Relaxed structures from a DFT study of the Si vacancy at the Frank partial of interstitial type in Si (Fd-3m)

They can include metastable forms and reference structures, such as a clean host or a free molecule. Learned potentials proposed many of the starting structures, and made any amorphous part.

The defect in the dipole's cell (Si623, charge +1, net moment 1 μB), relaxed in r2SCAN:
623
Lattice="20.0514 -20.3168 -0.0005 20.2121 20.3168 -0.0013 0 0 15.3992" pbc="T T T"
Si 25.361 -12.395 0.021
Si 18.652 -9.76 0.023
Si 14.125 -9.161 0.012
Si 20.902 -9.012 0.039
Si 14.139 -6.768 0.047
Si 30.108 4.009 0.004
Si 30.057 6.458 0.005
Si 25.58 6.777 0.035
Si 18.798 9.025 0.037
Si 25.589 9.17 0.001
Si 21.048 9.772 0.016
Si 14.329 12.404 0.019
Si 16.598 12.992 0.007
Si 25.376 -10.051 0.053
Si 27.662 -9.523 0.094
Si 27.657 -7.14 0.102
Si 20.927 -6.659 0.074
Si 29.922 -6.559 0.106
Si 23.207 -5.973 0.089
Si 16.375 -5.895 0.068
Si 29.938 -4.159 0.133
Si 23.255 -3.595 0.123
Si 16.388 -3.515 0.115
Si 25.545 -2.894 0.138
Si 11.8 -2.813 0.122
Si 18.669 -2.736 0.12
Si 21.055 2.751 0.115
Si 27.965 2.799 0.09
Si 23.338 3.527 0.103
Si 16.459 3.604 0.132
Si 23.343 5.908 0.057
Si 16.5 5.981 0.093
Si 9.778 6.557 0.127
Si 18.779 6.672 0.072
Si 12.043 7.14 0.112
Si 12.038 9.523 0.093
Si 14.322 10.058 0.054
Si 25.574 -0.474 0.224
Si 18.725 -0.364 0.181
Si 21.006 0.378 0.173
Si 14.17 2.894 0.162
Si 9.758 4.159 0.175
Si 27.876 0.304 0.292
Si 14.178 0.473 0.275
Si 11.914 -0.296 0.428
Si 8.287 -1.341 1.476
Si 5.999 -1.14 1.605
Si 35.703 -1.816 1.75
Si 33.555 -0.933 1.739
Si 5.934 1.122 1.662
Si 3.821 1.953 1.749
Si 37.758 1.982 1.745
Si 22.068 18.349 1.74
Si 19.701 -19.144 1.762
Si 6.382 -4.774 1.843
Si 8.499 -3.637 1.843
Si 22.119 16.007 1.839
Si 19.921 19.164 1.763
Si 24.116 -16.066 1.877
Si 17.567 -15.993 1.858
Si 19.761 -15.2 1.868
Si 26.443 -13.257 1.944
Si 13.12 -13.113 1.894
Si 19.761 -12.868 1.907
Si 15.303 -12.193 1.905
Si 21.997 -12.139 1.924
Si 15.295 -9.844 1.935
Si 10.815 -9.576 1.899
Si 10.859 -7.194 1.893
Si 33.305 -4.734 1.905
Si 35.564 -4.157 1.881
Si 32.939 1.469 1.894
Si 31.485 3.543 1.875
Si 6.362 4.734 1.902
Si 33.404 4.9 1.879
Si 28.867 7.182 1.886
Si 22.199 9.03 1.942
Si 28.904 9.572 1.891
Si 24.428 9.883 1.921
Si 17.697 12.166 1.92
Si 24.431 12.242 1.887
Si 19.933 12.89 1.898
Si 26.615 13.215 1.868
Si 13.244 13.256 1.944
Si 19.921 15.223 1.858
Si 28.741 -10.445 2.022
Si 22.022 -9.801 1.961
Si 24.3 -9.17 1.98
Si 17.52 -9.001 1.952
Si 30.994 -7.495 2.022
Si 24.33 -6.801 2.009
Si 17.531 -6.642 1.989
Si 26.617 -6.175 2.029
Si 12.981 -6.03 1.975
Si 19.793 -5.873 2.002
Si 12.97 -3.593 2.037
Si 19.826 -3.511 2.039
Si 22.116 -2.784 2.049
Si 15.232 -2.734 2.047
Si 24.508 2.743 2.027
Si 19.897 3.531 2.035
Si 26.78 3.587 2.005
Si 19.924 5.895 1.998
Si 26.744 6.027 1.956
Si 13.11 6.206 2.041
Si 22.188 6.667 1.978
Si 15.391 6.827 2.015
Si 8.696 7.491 2.037
Si 15.41 9.192 1.981
Si 17.683 9.826 1.958
Si 10.954 10.441 2.02
Si 26.678 -3.753 2.053
Si 28.974 -3.08 2.081
Si 22.165 -0.409 2.096
Si 24.448 0.346 2.13
Si 17.581 0.423 2.113
Si 17.606 2.8 2.058
Si 10.793 3.153 2.135
Si 13.073 3.798 2.078
Si 15.31 -0.339 2.172
Si 29.038 -0.581 2.259
Si 10.87 0.715 2.429
Si 31.126 0.24 3.179
Si 8.813 -0.07 3.34
Si 5.019 -1.931 3.552
Si 36.719 1.187 3.64
Si 7.135 1.592 3.584
Si 34.548 1.959 3.561
Si 20.723 -18.342 3.691
Si 32.52 -1.596 3.694
Si 2.862 -1.16 3.656
Si 36.805 -1.124 3.668
Si 2.813 1.153 3.672
Si 30.091 4.093 3.746
Si 18.893 18.364 3.681
Si 20.832 -16.001 3.788
Si 23.05 -15.265 3.805
Si 16.501 -15.214 3.797
Si 16.448 -12.891 3.828
Si 23.082 -12.95 3.845
Si 18.66 -12.089 3.838
Si 11.962 -10.216 3.83
Si 9.708 -6.542 3.807
Si 5.175 -4.221 3.758
Si 9.725 -4.15 3.791
Si 32.25 -3.886 3.837
Si 7.443 3.875 3.824
Si 34.55 4.26 3.795
Si 30.037 6.513 3.777
Si 32.136 7.737 3.817
Si 25.589 9.17 3.846
Si 27.751 10.235 3.813
Si 21.047 12.113 3.825
Si 27.789 12.604 3.796
Si 23.261 12.918 3.808
Si 16.602 12.985 3.832
Si 23.217 15.24 3.769
Si 16.617 15.31 3.785
Si 18.843 16.021 3.778
Si 25.362 -12.393 3.869
Si 25.379 -10.048 3.903
Si 18.662 -9.748 3.874
Si 27.663 -9.518 3.942
Si 14.127 -9.155 3.863
Si 20.911 -9.002 3.889
Si 14.14 -6.764 3.897
Si 20.936 -6.651 3.922
Si 23.217 -5.963 3.937
Si 16.376 -5.892 3.917
Si 27.971 2.822 3.933
Si 23.341 3.527 3.943
Si 23.343 5.908 3.903
Si 16.499 5.981 3.942
Si 18.779 6.672 3.92
Si 25.581 6.776 3.876
Si 18.799 9.025 3.884
Si 12.038 9.523 3.942
Si 21.048 9.772 3.863
Si 14.323 10.056 3.904
Si 14.331 12.401 3.869
Si 27.66 -7.133 3.952
Si 29.92 -6.547 3.956
Si 29.937 -4.142 3.99
Si 23.267 -3.587 3.967
Si 16.389 -3.513 3.964
Si 25.561 -2.882 3.984
Si 11.799 -2.813 3.971
Si 18.67 -2.734 3.968
Si 18.729 -0.363 4.026
Si 21.013 0.379 4.013
Si 21.057 2.752 3.96
Si 14.17 2.894 4.011
Si 16.458 3.604 3.98
Si 9.757 4.159 4.025
Si 9.778 6.556 3.977
Si 12.043 7.14 3.962
Si 25.616 -0.466 4.062
Si 14.175 0.473 4.124
Si 27.91 0.317 4.164
Si 11.911 -0.296 4.278
Si 8.284 -1.341 5.329
Si 31.461 1.404 5.293
Si 5.994 -1.142 5.457
Si 5.929 1.12 5.513
Si 33.728 1.185 5.544
Si 19.693 -19.143 5.606
Si 35.851 -1.941 5.612
Si 33.76 -1.082 5.582
Si 3.816 1.952 5.6
Si 37.75 1.989 5.585
Si 22.059 18.35 5.588
Si 19.908 19.162 5.608
Si 24.116 -16.067 5.727
Si 17.576 -15.988 5.715
Si 19.769 -15.201 5.723
Si 13.1 -13.181 5.738
Si 10.857 -7.189 5.744
Si 6.381 -4.774 5.692
Si 35.626 -4.241 5.733
Si 8.499 -3.637 5.694
Si 31.233 3.677 5.718
Si 33.336 4.815 5.715
Si 28.872 7.179 5.717
Si 28.905 9.57 5.729
Si 24.431 12.241 5.736
Si 19.935 12.887 5.747
Si 26.615 13.216 5.716
Si 19.923 15.219 5.706
Si 22.119 16.008 5.688
Si 26.442 -13.256 5.794
Si 19.763 -12.869 5.759
Si 15.281 -12.213 5.753
Si 21.997 -12.143 5.775
Si 15.285 -9.858 5.785
Si 22.018 -9.807 5.811
Si 10.812 -9.569 5.751
Si 24.292 -9.182 5.83
Si 17.514 -9.007 5.801
Si 17.529 -6.647 5.837
Si 12.98 -6.027 5.825
Si 33.336 -4.736 5.76
Si 26.772 3.606 5.846
Si 6.361 4.734 5.752
Si 19.924 5.895 5.846
Si 26.741 6.039 5.803
Si 22.188 6.667 5.825
Si 22.199 9.03 5.79
Si 15.411 9.19 5.831
Si 17.683 9.829 5.803
Si 24.429 9.883 5.768
Si 17.697 12.17 5.762
Si 13.251 13.255 5.796
Si 28.742 -10.443 5.871
Si 30.999 -7.49 5.869
Si 24.314 -6.818 5.859
Si 26.593 -6.202 5.88
Si 19.792 -5.875 5.85
Si 26.633 -3.795 5.907
Si 12.969 -3.591 5.886
Si 19.827 -3.511 5.886
Si 22.119 -2.782 5.894
Si 15.231 -2.733 5.896
Si 22.169 -0.406 5.935
Si 24.505 2.748 5.868
Si 17.606 2.8 5.906
Si 19.897 3.531 5.881
Si 13.073 3.797 5.927
Si 13.111 6.204 5.89
Si 15.392 6.826 5.865
Si 8.695 7.493 5.886
Si 10.955 10.444 5.867
Si 28.908 -3.149 5.95
Si 15.31 -0.338 6.019
Si 17.581 0.424 5.957
Si 24.453 0.351 5.962
Si 10.793 3.152 5.984
Si 28.844 -0.707 6.201
Si 10.866 0.714 6.28
Si 30.88 0.08 7.112
Si 8.806 -0.069 7.192
Si 5.012 -1.934 7.404
Si 7.122 1.59 7.439
Si 20.714 -18.345 7.545
Si 32.536 -1.581 7.472
Si 2.853 -1.163 7.508
Si 36.837 -1.135 7.541
Si 2.805 1.151 7.523
Si 36.808 1.178 7.534
Si 34.668 1.965 7.496
Si 20.834 -16.004 7.642
Si 16.482 -15.212 7.639
Si 5.177 -4.225 7.61
Si 9.724 -4.15 7.643
Si 29.973 4.176 7.64
Si 34.527 4.256 7.635
Si 27.789 12.602 7.644
Si 23.218 15.239 7.619
Si 18.856 16.013 7.634
Si 18.918 18.356 7.55
Si 23.051 -15.269 7.658
Si 23.081 -12.954 7.696
Si 16.443 -12.893 7.674
Si 25.36 -12.397 7.72
Si 18.654 -12.091 7.686
Si 11.962 -10.223 7.677
Si 18.657 -9.752 7.723
Si 14.123 -9.156 7.711
Si 20.905 -9.007 7.738
Si 14.139 -6.765 7.746
Si 9.707 -6.542 7.66
Si 32.247 -3.871 7.671
Si 7.441 3.873 7.674
Si 29.999 6.562 7.656
Si 25.578 6.782 7.726
Si 32.13 7.732 7.66
Si 18.799 9.027 7.732
Si 25.588 9.174 7.697
Si 21.05 9.77 7.714
Si 27.752 10.233 7.659
Si 21.048 12.112 7.676
Si 14.335 12.397 7.721
Si 23.263 12.916 7.659
Si 16.612 12.96 7.694
Si 16.641 15.274 7.658
Si 25.375 -10.054 7.753
Si 27.659 -9.526 7.792
Si 27.655 -7.144 7.801
Si 20.928 -6.656 7.772
Si 29.918 -6.562 7.808
Si 23.206 -5.971 7.787
Si 16.375 -5.893 7.766
Si 29.936 -4.166 7.842
Si 23.249 -3.595 7.819
Si 16.388 -3.514 7.812
Si 25.535 -2.889 7.837
Si 11.799 -2.813 7.822
Si 18.669 -2.735 7.814
Si 21.054 2.753 7.807
Si 27.911 2.825 7.795
Si 23.336 3.529 7.789
Si 16.461 3.604 7.831
Si 23.342 5.91 7.752
Si 16.501 5.981 7.793
Si 9.776 6.554 7.826
Si 18.781 6.673 7.769
Si 12.041 7.137 7.81
Si 12.038 9.519 7.789
Si 14.322 10.053 7.755
Si 25.534 -0.466 7.934
Si 18.726 -0.363 7.87
Si 21.007 0.38 7.853
Si 14.172 2.894 7.861
Si 9.755 4.156 7.874
Si 27.792 0.305 8.05
Si 14.177 0.473 7.973
Si 11.912 -0.296 8.126
Si 31.379 1.366 9.115
Si 8.278 -1.343 9.178
Si 5.989 -1.142 9.307
Si 33.718 -1.104 9.411
Si 5.911 1.12 9.37
Si 33.654 1.158 9.371
Si 19.72 -19.146 9.485
Si 6.382 -4.782 9.546
Si 8.496 -3.639 9.545
Si 35.825 -1.941 9.46
Si 3.792 1.947 9.463
Si 37.789 1.986 9.479
Si 31.202 3.653 9.534
Si 22.125 16.005 9.542
Si 22.065 18.347 9.45
Si 19.916 19.159 9.479
Si 24.114 -16.072 9.579
Si 17.566 -15.988 9.558
Si 19.76 -15.203 9.57
Si 26.439 -13.261 9.644
Si 13.089 -13.194 9.582
Si 19.758 -12.872 9.607
Si 15.271 -12.222 9.599
Si 21.992 -12.147 9.624
Si 15.279 -9.866 9.633
Si 10.814 -9.575 9.602
Si 10.859 -7.194 9.595
Si 33.324 -4.732 9.6
Si 35.617 -4.243 9.577
Si 6.359 4.73 9.602
Si 33.312 4.799 9.557
Si 28.845 7.213 9.588
Si 22.201 9.03 9.643
Si 28.894 9.589 9.593
Si 24.432 9.883 9.623
Si 17.703 12.157 9.623
Si 24.431 12.241 9.589
Si 19.937 12.884 9.601
Si 26.621 13.204 9.573
Si 13.247 13.258 9.643
Si 19.932 15.216 9.562
Si 28.739 -10.45 9.72
Si 22.012 -9.812 9.66
Si 24.287 -9.188 9.679
Si 17.507 -9.014 9.65
Si 30.998 -7.506 9.717
Si 24.306 -6.825 9.708
Si 17.522 -6.653 9.687
Si 26.585 -6.213 9.728
Si 12.981 -6.029 9.675
Si 19.784 -5.881 9.7
Si 12.97 -3.593 9.736
Si 19.815 -3.517 9.736
Si 22.101 -2.789 9.745
Si 15.233 -2.734 9.746
Si 24.477 2.746 9.727
Si 19.9 3.532 9.734
Si 26.737 3.606 9.709
Si 19.926 5.898 9.699
Si 26.728 6.044 9.659
Si 13.111 6.205 9.739
Si 22.192 6.667 9.678
Si 15.391 6.826 9.715
Si 8.693 7.487 9.736
Si 15.411 9.19 9.682
Si 17.686 9.821 9.659
Si 10.955 10.433 9.716
Si 26.618 -3.807 9.752
Si 28.895 -3.169 9.792
Si 22.124 -0.412 9.792
Si 24.384 0.349 9.824
Si 17.585 0.423 9.808
Si 17.609 2.8 9.757
Si 10.793 3.152 9.834
Si 13.074 3.797 9.777
Si 15.313 -0.338 9.868
Si 28.812 -0.729 10.036
Si 10.871 0.714 10.127
Si 8.812 -0.07 11.036
Si 30.838 0.082 10.969
Si 5.015 -1.932 11.257
Si 32.497 -1.578 11.317
Si 7.133 1.591 11.279
Si 34.594 1.947 11.341
Si 20.689 -18.348 11.438
Si 2.857 -1.162 11.367
Si 36.799 -1.137 11.395
Si 2.788 1.151 11.399
Si 36.75 1.177 11.387
Si 18.891 18.36 11.408
Si 20.826 -16.007 11.491
Si 23.045 -15.272 11.506
Si 16.47 -15.222 11.484
Si 23.075 -12.958 11.546
Si 16.434 -12.901 11.52
Si 18.647 -12.098 11.535
Si 11.963 -10.232 11.529
Si 9.708 -6.545 11.51
Si 5.175 -4.223 11.461
Si 9.725 -4.152 11.492
Si 32.233 -3.872 11.518
Si 7.442 3.874 11.523
Si 29.968 4.166 11.473
Si 34.514 4.243 11.473
Si 30 6.554 11.5
Si 32.132 7.718 11.51
Si 27.759 10.22 11.535
Si 21.048 12.113 11.53
Si 27.793 12.593 11.509
Si 23.262 12.917 11.512
Si 16.609 12.964 11.545
Si 23.216 15.24 11.475
Si 16.637 15.279 11.504
Si 18.851 16.016 11.482
Si 25.355 -12.402 11.569
Si 25.369 -10.06 11.602
Si 18.652 -9.758 11.571
Si 27.655 -9.534 11.64
Si 14.122 -9.161 11.562
Si 20.899 -9.013 11.588
Si 27.647 -7.155 11.649
Si 14.138 -6.769 11.597
Si 20.921 -6.662 11.622
Si 23.198 -5.98 11.636
Si 16.374 -5.896 11.617
Si 27.901 2.816 11.639
Si 23.343 5.91 11.61
Si 16.501 5.98 11.643
Si 18.78 6.674 11.623
Si 25.581 6.78 11.589
Si 18.799 9.028 11.59
Si 25.59 9.172 11.554
Si 12.038 9.52 11.641
Si 21.05 9.771 11.566
Si 14.321 10.057 11.605
Si 14.331 12.403 11.57
Si 29.913 -6.582 11.651
Si 29.924 -4.193 11.678
Si 23.236 -3.604 11.667
Si 16.387 -3.515 11.664
Si 25.519 -2.906 11.684
Si 11.8 -2.814 11.671
Si 18.667 -2.736 11.669
Si 18.721 -0.364 11.729
Si 20.999 0.379 11.72
Si 21.053 2.752 11.666
Si 14.172 2.894 11.711
Si 23.336 3.529 11.655
Si 16.461 3.604 11.68
Si 9.757 4.157 11.725
Si 9.777 6.555 11.676
Si 12.042 7.137 11.661
Si 25.49 -0.482 11.767
Si 14.18 0.473 11.823
Si 27.733 0.285 11.86
Si 11.915 -0.296 11.976
Si 8.289 -1.341 13.025
Si 31.297 1.359 12.971
Si 6.001 -1.141 13.155
Si 5.937 1.12 13.213
Si 35.779 -1.924 13.321
Si 33.658 -1.089 13.271
Si 33.575 1.174 13.251
Si 3.826 1.952 13.303
Si 22.054 18.353 13.3
Si 19.9 19.165 13.329
Si 19.631 -19.142 13.363
Si 24.116 -16.066 13.428
Si 17.553 -15.998 13.403
Si 19.752 -15.211 13.418
Si 13.096 -13.205 13.435
Si 15.273 -12.225 13.449
Si 10.859 -7.196 13.445
Si 6.383 -4.774 13.394
Si 33.324 -4.721 13.443
Si 35.613 -4.232 13.421
Si 8.5 -3.637 13.393
Si 37.663 1.978 13.372
Si 31.206 3.651 13.364
Si 33.324 4.781 13.409
Si 24.431 12.241 13.44
Si 26.615 13.215 13.421
Si 19.919 15.222 13.416
Si 22.115 16.01 13.394
Si 26.442 -13.257 13.494
Si 19.749 -12.88 13.457
Si 21.984 -12.155 13.474
Si 15.281 -9.868 13.483
Si 22.004 -9.821 13.51
Si 10.814 -9.579 13.451
Si 24.277 -9.201 13.529
Si 17.509 -9.014 13.501
Si 17.525 -6.652 13.538
Si 12.981 -6.031 13.525
Si 6.361 4.734 13.451
Si 19.924 5.895 13.55
Si 26.744 6.033 13.516
Si 22.188 6.667 13.53
Si 28.889 7.147 13.476
Si 22.199 9.03 13.494
Si 15.41 9.192 13.531
Si 28.913 9.547 13.465
Si 17.682 9.832 13.514
Si 24.429 9.883 13.474
Si 17.694 12.174 13.481
Si 19.933 12.889 13.452
Si 13.244 13.265 13.493
Si 28.741 -10.445 13.571
Si 30.997 -7.498 13.569
Si 24.291 -6.843 13.558
Si 26.566 -6.241 13.577
Si 19.787 -5.88 13.552
Si 26.584 -3.85 13.6
Si 12.97 -3.594 13.586
Si 19.82 -3.516 13.589
Si 28.848 -3.241 13.62
Si 22.11 -2.788 13.601
Si 15.232 -2.734 13.596
Si 24.499 2.744 13.586
Si 17.606 2.799 13.609
Si 19.896 3.53 13.588
Si 26.768 3.601 13.571
Si 13.075 3.798 13.627
Si 13.111 6.206 13.59
Si 15.392 6.827 13.565
Si 8.695 7.491 13.586
Si 10.956 10.438 13.568
Si 22.142 -0.411 13.652
Si 15.31 -0.339 13.721
Si 24.415 0.348 13.691
Si 17.58 0.423 13.663
Si 10.794 3.153 13.684
Si 28.73 -0.834 13.761
Si 10.873 0.715 13.977
Si 30.693 -0.073 14.676
Si 8.817 -0.07 14.888
Si 5.021 -1.931 15.101
Si 7.14 1.592 15.132
Si 20.726 -18.343 15.248
Si 32.444 -1.555 15.197
Si 2.865 -1.161 15.207
Si 36.785 -1.119 15.24
Si 2.816 1.152 15.223
Si 20.83 -16.002 15.338
Si 16.471 -15.244 15.334
Si 5.175 -4.221 15.309
Si 9.726 -4.15 15.341
Si 36.577 1.186 15.3
Si 34.335 1.895 15.333
Si 34.506 4.22 15.345
Si 27.79 12.603 15.349
Si 23.217 15.241 15.32
Si 18.835 16.026 15.336
Si 18.879 18.371 15.257
Si 23.048 -15.265 15.355
Si 23.08 -12.951 15.395
Si 16.428 -12.913 15.372
Si 18.643 -12.105 15.385
Si 11.964 -10.231 15.376
Si 9.708 -6.543 15.358
Si 32.252 -3.864 15.372
Si 7.444 3.876 15.372
Si 32.138 7.716 15.361
Si 27.751 10.233 15.37
Si 21.047 12.114 15.378
Si 23.261 12.918 15.359
Si 16.61 15.319 15.373
